Relaxed point defects in CsAg2PS4 (I222)

Each is one defect in a periodic cell, named by the atoms that it adds and removes. Nearby atoms may have rearranged, and its site needn't be the most stable one. Unless it was free, the lattice is the bulk crystal's, which may come from another functional.

One Ag vacancy (Ag11Cs6P6S24, charge -1), relaxed in r2SCAN+rVV10:
47
Lattice="9.6552 3.6939 -4.2325 9.6552 -3.6939 4.2325 3.2184 -11.0818 -4.2325" pbc="T T T"
Ag 9.805 -7.235 -5.878
Ag 16.067 -7.397 -5.743
S 18.112 -8.65 -5.413
S 13.993 -6.192 -5.426
S 11.716 -8.663 -5.325
S 11.659 -1.201 -5.336
Cs 9.696 -3.739 -4.288
Cs 16.017 -3.74 -4.266
Cs 22.502 -11.078 -4.233
P 19.319 -7.469 -4.221
P 12.913 -7.416 -4.212
P 6.495 -7.309 -4.22
P 12.842 0.036 -4.227
S 7.663 -8.576 -3.089
S 20.491 -8.643 -3.096
S 18.173 -6.172 -3.079
S 5.367 -6.088 -3.085
S 7.626 -1.243 -3.098
S 14.026 -1.201 -3.09
S 14.066 -8.641 -3.036
S 11.786 -6.161 -3.022
S 11.736 1.278 -3.012
Ag 16.128 -7.409 -2.692
Ag 9.69 -7.328 -2.718
Ag 9.627 0.093 -2.704
Ag 6.331 -3.86 -1.681
Ag 12.833 -3.752 -1.477
Ag 19.279 -3.639 -1.507
Ag 12.924 -11.041 -1.363
S 17.291 -9.87 -1.282
S 10.787 -9.921 -1.202
S 4.343 -2.456 -1.19
S 10.763 -2.482 -1.225
S 17.171 -2.471 -1.226
S 14.963 -12.308 -1.084
S 8.486 -4.972 -1.144
S 14.906 -4.979 -1.106
Cs 12.795 -7.476 0.035
P 9.632 -3.704 -0.017
P 16.08 -3.711 0.001
Cs 12.857 -0.053 0.002
Cs 6.432 -0.025 -0.001
S 10.837 -4.896 1.149
S 8.515 -2.467 1.171
S 14.977 -2.464 1.201
Ag 6.402 -3.611 1.457
Ag 12.835 -3.568 1.571

One interstitial Ag atom (Ag13Cs6P6S24, charge +1), loosely relaxed in r2SCAN+rVV10:
49
Lattice="9.6552 3.6939 -4.2325 9.6552 -3.6939 4.2325 3.2184 -11.0818 -4.2325" pbc="T T T"
S 13.989 -6.271 -5.737
Ag 9.693 -7.555 -5.584
Ag 16.25 -7.237 -5.62
S 11.759 -8.764 -5.197
S 18.154 -8.725 -5.22
S 11.776 -1.309 -5.235
P 12.963 -7.34 -4.3
Cs 9.346 -3.612 -4.258
Ag 5.782 -11.078 -4.184
Cs 9.433 -11.051 -4.24
Cs 15.669 -3.658 -4.242
P 6.535 -7.433 -4.127
S 11.793 -5.972 -3.285
S 18.279 -5.903 -3.326
S 5.297 -6.117 -3.186
S 11.818 1.477 -3.248
S 14.206 -8.352 -3.051
S 14.106 -0.95 -2.983
S 20.428 -8.462 -2.857
S 7.753 -1.043 -2.876
S 7.718 -8.48 -2.831
Ag 3.275 -7.373 -2.708
Ag 16.13 -6.865 -2.661
Ag 9.626 0.533 -2.727
Ag 9.632 -6.912 -2.597
Ag 19.388 -3.781 -1.565
Ag 12.899 -11.604 -1.472
Ag 12.901 -4.221 -1.51
Ag 6.549 -3.666 -1.542
S 10.949 -10.141 -1.353
S 17.19 -2.728 -1.381
S 4.412 -2.514 -1.421
S 10.94 -2.765 -1.306
S 17.26 -10.036 -1.246
S 15.084 -12.586 -0.955
S 8.465 -5.076 -0.986
S 15.015 -5.254 -0.842
P 3.31 -3.623 -0.09
P 9.725 -11.08 -0.014
Cs 12.577 -7.548 -0.05
P 9.733 -3.767 -0.01
P 16.166 -3.77 0.042
Cs 12.58 -0.048 -0.008
Cs 18.505 -0.044 -0.05
S 14.968 -2.43 1.035
S 8.614 -2.311 0.951
S 10.788 -4.894 1.347
Ag 12.988 -3.817 1.436
Ag 6.431 -3.254 1.459

S in place of one Ag atom (Ag11Cs6P6S25, charge +1), relaxed in r2SCAN+rVV10:
48
Lattice="9.6552 3.6939 -4.2325 9.6552 -3.6939 4.2325 3.2184 -11.0818 -4.2325" pbc="T T T"
Ag 16.043 -7.927 -5.775
Ag 9.755 -7.919 -5.682
S 18.266 -8.794 -5.262
S 14.141 -6.5 -5.291
S 11.846 -8.987 -5.104
S 11.683 -1.301 -5.137
P 6.624 -7.248 -4.356
Cs 15.671 -3.641 -4.443
Cs 9.424 -3.805 -4.191
Cs 22.297 -11.012 -4.112
P 12.958 -7.596 -4.059
S 5.66 -5.772 -3.42
S 3 -7.367 -3.233
S 18.068 -5.981 -3.247
S 11.763 1.395 -3.163
S 7.614 -8.52 -3.088
S 20.537 -8.265 -3.057
S 11.782 -6.213 -3.089
S 7.659 -1.142 -3.036
S 14.119 -1.031 -2.971
S 14.088 -8.684 -2.732
Ag 9.691 -7.366 -2.705
Ag 16.028 -7.171 -2.628
Ag 9.658 0.223 -2.617
Ag 12.924 -11.019 -1.495
S 17.531 -10.096 -1.511
S 10.666 -9.844 -1.48
Ag 6.505 -3.71 -1.527
Ag 12.842 -3.905 -1.414
Ag 19.373 -3.658 -1.4
S 4.342 -2.564 -1.356
S 17.21 -2.569 -1.363
S 10.825 -2.566 -1.281
S 14.975 -12.283 -1.096
S 14.924 -5.071 -1.031
S 8.504 -4.967 -0.876
P 9.541 -10.895 -0.172
Cs 6.131 -0.133 -0.053
P 3.268 -3.651 0.002
P 16.137 -3.717 -0.049
Cs 12.656 -0.048 -0.043
Cs 12.537 -7.481 0.111
P 9.713 -3.62 0.081
S 15.01 -2.357 1.039
S 8.608 -2.242 1.153
S 10.88 -4.728 1.357
Ag 6.511 -3.451 1.481
Ag 12.897 -3.403 1.55

S in place of one P atom (Ag12Cs6P5S25, charge +1), relaxed in r2SCAN+rVV10:
48
Lattice="9.6552 3.6939 -4.2325 9.6552 -3.6939 4.2325 3.2184 -11.0818 -4.2325" pbc="T T T"
Ag 9.604 -7.515 -5.761
Ag 16.088 -7.417 -5.776
S 13.978 -6.193 -5.477
S 11.733 -8.655 -5.301
S 18.137 -8.671 -5.316
S 11.699 -1.272 -5.312
Cs 9.562 -3.712 -4.282
P 6.451 -7.401 -4.211
S 12.879 -7.372 -4.238
Cs 16.01 -3.706 -4.216
S 20.499 -8.599 -3.053
S 14.074 -8.528 -3.074
S 11.795 -6.094 -3.07
S 18.214 -6.082 -3.099
S 14.06 -1.189 -3.054
S 11.735 1.271 -3.058
S 7.679 -8.558 -3.036
S 5.317 -6.142 -3.045
S 7.624 -1.218 -3.036
Ag 9.719 -0.042 -2.789
Ag 3.193 -7.263 -2.713
Ag 16.087 -7.196 -2.699
Ag 9.595 -7.074 -2.643
Ag 19.299 -3.736 -1.577
Ag 12.859 -11.229 -1.459
Ag 6.429 -3.713 -1.539
Ag 12.913 -3.676 -1.463
S 10.79 -2.521 -1.289
S 10.821 -9.908 -1.238
S 17.204 -9.893 -1.233
S 4.34 -2.473 -1.222
S 17.219 -2.502 -1.228
S 14.952 -12.407 -1.068
S 8.483 -5 -1.134
S 14.919 -4.984 -1.065
Cs 19.223 -0.067 -0.052
P 9.674 -11.085 -0.006
Cs 12.811 -7.443 0.035
P 3.226 -3.677 0.007
P 9.681 -3.72 -0.039
P 16.117 -3.698 0.016
Cs 12.792 -0.066 -0.008
Cs 6.373 -0.046 0.016
S 10.857 -4.918 1.136
S 8.543 -2.454 1.111
S 14.982 -2.424 1.179
Ag 6.46 -3.638 1.485
Ag 12.875 -3.611 1.569
